Relaxed structures from a DFT study of As on N's site in AlN (P63mc)

They can include metastable forms, forms that only their symmetry keeps from distorting, and reference structures, such as a clean host or a free molecule. Many lattices were held, and may come from another functional. Learned potentials proposed many of the starting structures, and made any amorphous part.

A supercell with the defect (80 Al, 1 As and 79 N atoms), relaxed in r2SCAN:
160
Lattice="-12.4285 0 0 6.2142 -5.3817 9.9579 -1.5536 13.4542 0" pbc="T T T"
Al -12.426 1.791 0.009
Al -9.318 1.787 0.001
Al -6.22 1.799 0.015
Al -3.107 1.806 0.019
Al -7.771 4.484 -0.001
Al -4.661 4.484 0.005
Al -6.213 7.166 0.004
Al -3.109 7.166 0.004
Al -7.772 9.866 0.013
Al -1.548 9.866 0.013
Al -12.424 12.557 0.013
Al -9.325 12.556 0.015
N -10.874 4.419 1.786
N -9.267 7.208 1.786
N -0.054 7.208 1.785
N -10.871 -0.904 1.906
N -7.77 -0.904 1.909
N -4.656 -0.89 1.892
N -1.56 -0.899 1.89
N -9.318 1.781 1.896
N -6.219 1.797 1.91
N -3.106 1.803 1.912
N 0.002 1.783 1.902
N -7.778 4.489 1.904
N -4.661 4.482 1.905
N -1.543 4.489 1.904
N -6.209 7.173 1.896
N -3.112 7.174 1.896
N -10.875 9.851 1.902
N -7.764 9.87 1.904
N -4.661 9.869 1.89
N -1.556 9.869 1.903
Al -10.875 6.278 2.072
Al -10.872 0.889 2.49
Al -7.767 0.89 2.491
Al -4.66 0.902 2.488
Al -1.558 0.892 2.482
Al -9.332 3.579 2.483
Al -6.221 3.592 2.496
Al -3.101 3.595 2.498
Al 0.012 3.581 2.484
Al -7.772 6.29 2.484
Al -4.661 6.278 2.485
Al -1.549 6.291 2.484
Al -9.313 8.961 2.487
Al -6.21 8.968 2.481
Al -3.11 8.97 2.482
Al -0.008 8.961 2.488
Al -10.875 11.647 2.495
Al -7.759 11.665 2.483
Al -4.663 11.66 2.481
Al -1.559 11.663 2.481
As 1.553 6.274 4.34
N -9.321 -1.805 4.393
N -6.19 -1.767 4.383
N -3.115 -1.794 4.385
N -0.017 -1.765 4.38
N -7.747 0.866 4.388
N -4.657 0.909 4.389
N -1.58 0.876 4.382
N 1.555 0.875 4.392
N -9.285 3.493 4.387
N -0.036 3.495 4.388
N -6.219 3.588 4.395
N -3.102 3.595 4.396
N -7.683 6.291 4.389
N -4.66 6.274 4.379
N -1.639 6.294 4.389
N -9.264 9.046 4.392
N -6.203 8.973 4.387
N -3.118 8.979 4.39
N -0.058 9.047 4.394
Al -7.761 -0.918 4.969
Al -4.651 -0.877 4.976
Al -1.57 -0.899 4.97
Al 1.553 -0.914 4.978
Al -9.294 1.727 4.978
Al -0.027 1.728 4.975
Al -6.213 1.793 4.975
Al -3.108 1.802 4.974
Al -7.781 4.489 4.976
Al -4.662 4.487 4.969
Al -1.539 4.493 4.977
Al -6.165 7.181 4.983
Al -3.157 7.184 4.983
Al -7.726 9.917 4.976
Al -4.663 9.873 4.976
Al -1.593 9.922 4.982
Al 1.554 9.853 4.986
Al 1.554 4.176 5.097
Al -9.065 7.327 5.099
Al -0.257 7.329 5.101
N -6.203 -3.583 6.875
N -3.107 -3.593 6.873
N -0.011 -3.576 6.886
N 3.107 -3.594 6.891
N -7.769 -0.91 6.864
N -4.656 -0.892 6.882
N -1.554 -0.903 6.864
N 1.552 -0.906 6.88
N -6.215 1.792 6.881
N -3.105 1.797 6.88
N -0.002 1.777 6.874
N 3.109 1.776 6.876
N -7.778 4.489 6.878
N -4.661 4.494 6.864
N -1.543 4.491 6.879
N -6.204 7.177 6.885
N -3.117 7.178 6.886
N 1.554 4.412 6.96
N -9.264 7.21 6.962
N -0.057 7.212 6.964
Al -6.214 3.6 7.443
Al -3.107 3.602 7.444
Al 1.553 6.276 7.409
Al -6.217 -1.795 7.453
Al -3.098 -1.803 7.45
Al -0.005 -1.787 7.476
Al 3.107 -1.796 7.47
Al -7.772 0.879 7.45
Al -4.659 0.901 7.463
Al -1.551 0.883 7.452
Al 1.553 0.887 7.47
Al -0.021 3.561 7.503
Al 3.128 3.561 7.504
Al -7.741 6.271 7.509
Al -4.66 6.278 7.479
Al -1.579 6.273 7.51
Al -6.211 8.97 7.473
Al -3.11 8.971 7.476
Al -0.01 9.001 7.513
Al 3.116 8.999 7.51
N -6.231 -1.808 9.339
N -3.088 -1.811 9.337
N -1.536 0.883 9.337
N 4.643 0.883 9.336
N -6.215 3.611 9.333
N -3.106 3.612 9.333
N 1.552 6.277 9.339
N -4.66 -4.486 9.371
N -1.55 -4.489 9.375
N 1.553 -4.467 9.398
N 4.657 -4.472 9.395
N -0.002 -1.792 9.375
N 3.106 -1.79 9.371
N -4.66 0.897 9.383
N 1.553 0.893 9.368
N -0.013 3.577 9.389
N 3.12 3.578 9.389
N -7.758 6.275 9.394
N -4.66 6.279 9.377
N -1.562 6.276 9.395
Al -4.659 -0.948 9.878
Al -6.257 1.819 9.876
Al -3.064 1.82 9.877
Al 1.553 4.486 9.943
Al 0.005 7.177 9.946
Al 3.1 7.173 9.945
Al 4.663 -0.898 9.956
Al -4.661 4.482 9.954
